Relaxed structures: PbSnO3/Sr0.5Ca0.5SnO3 on PbSnO3(001)

Each layer is strained to the substrate's lattice, and an alloy is one ordered cell. In a superlattice, the layers' middles were held while the interfaces relaxed.

Bulk Sr0.5Ca0.5SnO3, strained in its (001) plane, started from a⁻a⁻c⁺ tilts (Sr0.5Ca0.5SnO3), relaxed in r2SCAN:
{"group": "P2_1/m", "cell": {"a": 5.759, "b": 7.911, "c": 5.759, "beta": 90.0}, "sites": [["Ca", "2e", 0.0096, 0.25, 0.5414], ["O", "2e", 0.0784, 0.75, 0.0439], ["O", "2e", 0.4035, 0.75, 0.5113], ["O", "4f", 0.2075, 0.0507, 0.2917], ["O", "4f", 0.2874, 0.0391, 0.7863], ["Sn", "2a", 0, 0, 0], ["Sn", "2d", 0.5, 0, 0.5], ["Sr", "2e", 0.4941, 0.25, 0.0356]]}

Bulk Sr0.5Ca0.5SnO3, strained in its (001) plane, started from a⁻a⁻c⁻ tilts (Sr0.5Ca0.5SnO3), relaxed in r2SCAN:
{"group": "P2/c", "cell": {"a": 5.759, "b": 5.759, "c": 7.914, "beta": 90.01}, "sites": [["Ca", "2f", 0.5, 0.0186, 0.25], ["O", "2e", 0, 0.0848, 0.75], ["O", "2f", 0.5, 0.3979, 0.75], ["O", "4g", 0.2537, 0.247, 0.0512], ["O", "4g", 0.2541, 0.2465, 0.4488], ["Sn", "2a", 0, 0, 0], ["Sn", "2b", 0.5, 0.5, 0], ["Sr", "2e", 0, 0.4901, 0.25]]}

A superlattice of the two layers (6 Ca, 72 O, 11 Pb, 24 Sn and 7 Sr atoms), relaxed in r2SCAN:
120
Lattice="5.759 0 0 0 5.759 0 0 0 48.0541" pbc="T T T"
Sn 0.003 0.021 0.001
Sn 2.864 2.893 -0.003
O 4.092 1.225 0.268
O 4.505 4.132 0.305
O 0.376 0.009 2.027
O 2.501 2.892 2.028
Pb 5.702 2.857 2.017
Pb 2.936 5.699 2.051
O 4.18 1.303 3.772
O 4.452 4.19 3.761
Sn 0.002 0.006 4.063
Sn 2.877 2.877 4.063
O 1.317 1.56 4.371
O 1.566 4.443 4.358
Pb 2.828 0.064 6.094
O 3.25 2.858 6.093
Pb 0.052 2.951 6.095
O 5.39 5.724 6.093
O 1.3 1.577 7.831
O 1.579 4.456 7.831
Sn 0 0 8.125
Sn 2.88 2.88 8.125
O 4.18 1.303 8.418
O 4.459 4.182 8.418
O 0.37 0.029 10.156
Pb 5.709 2.81 10.156
O 2.51 2.909 10.156
Pb 2.929 5.69 10.156
O 4.18 1.303 11.894
O 4.459 4.182 11.894
Sn 0 0 12.187
Sn 2.88 2.88 12.187
O 1.3 1.577 12.48
O 1.579 4.456 12.48
Pb 2.83 0.069 14.218
Pb 0.05 2.949 14.218
O 3.249 2.85 14.218
O 5.389 5.73 14.218
O 1.574 4.452 15.947
O 1.304 1.575 15.952
Sn 0.001 0.003 16.246
Sn 2.879 2.879 16.245
O 4.188 1.312 16.54
O 4.46 4.183 16.541
O 0.367 0.02 18.274
Pb 5.705 2.825 18.266
O 2.502 2.913 18.271
Pb 2.93 5.69 18.283
O 4.155 1.28 20.044
O 4.445 4.192 19.988
Sn 2.875 2.89 20.296
Sn 0.006 5.756 20.302
O 1.315 1.56 20.616
O 1.592 4.468 20.604
Sr 2.852 0.151 22.296
O 3.268 2.814 22.319
Pb 0.066 2.955 22.334
O 5.35 5.7 22.322
O 1.279 1.6 24.005
O 1.673 4.529 24.05
Sn 2.892 2.873 24.341
Sn 0.009 5.734 24.331
O 4.156 1.264 24.643
O 4.544 4.098 24.727
O 0.442 0.23 26.314
Ca 5.707 2.623 26.33
O 2.33 2.942 26.313
Sr 2.909 5.574 26.296
O 4.563 4.074 27.884
O 4.105 1.231 27.974
Sn 2.88 2.882 28.286
Sn 5.756 5.751 28.286
O 1.654 4.525 28.599
O 1.19 1.68 28.675
Sr 2.844 0.206 30.258
O 3.437 2.81 30.259
Ca 0.055 3.117 30.259
O 5.303 5.504 30.259
O 1.195 1.68 31.831
O 1.655 4.528 31.922
Sn 0 0 32.232
Sn 2.88 2.88 32.232
O 4.104 1.231 32.541
O 4.564 4.079 32.633
O 0.452 0.253 34.21
Ca 5.703 2.641 34.21
O 2.324 2.945 34.21
Sr 2.914 5.554 34.21
O 4.564 4.079 35.787
O 4.104 1.231 35.878
Sn 0 0 36.187
Sn 2.88 2.88 36.187
O 1.655 4.528 36.497
O 1.195 1.68 36.588
Sr 2.845 0.205 38.165
O 3.435 2.814 38.165
Ca 0.056 3.118 38.165
O 5.307 5.506 38.165
O 1.194 1.681 39.74
O 1.655 4.529 39.832
Sn 0 0.001 40.142
Sn 2.879 2.88 40.142
O 4.103 1.231 40.451
O 4.564 4.08 40.545
O 0.453 0.255 42.118
Ca 5.703 2.643 42.121
O 2.325 2.947 42.119
Sr 2.914 5.552 42.12
O 4.569 4.078 43.709
O 4.103 1.233 43.782
Sn 0.002 0.008 44.095
Sn 2.877 2.877 44.096
O 1.656 4.531 44.402
O 1.194 1.686 44.496
Sr 2.849 0.187 46.084
O 3.424 2.809 46.075
Ca 0.048 3.136 46.058
O 5.318 5.534 46.07
O 1.219 1.65 47.665
O 1.583 4.467 47.707
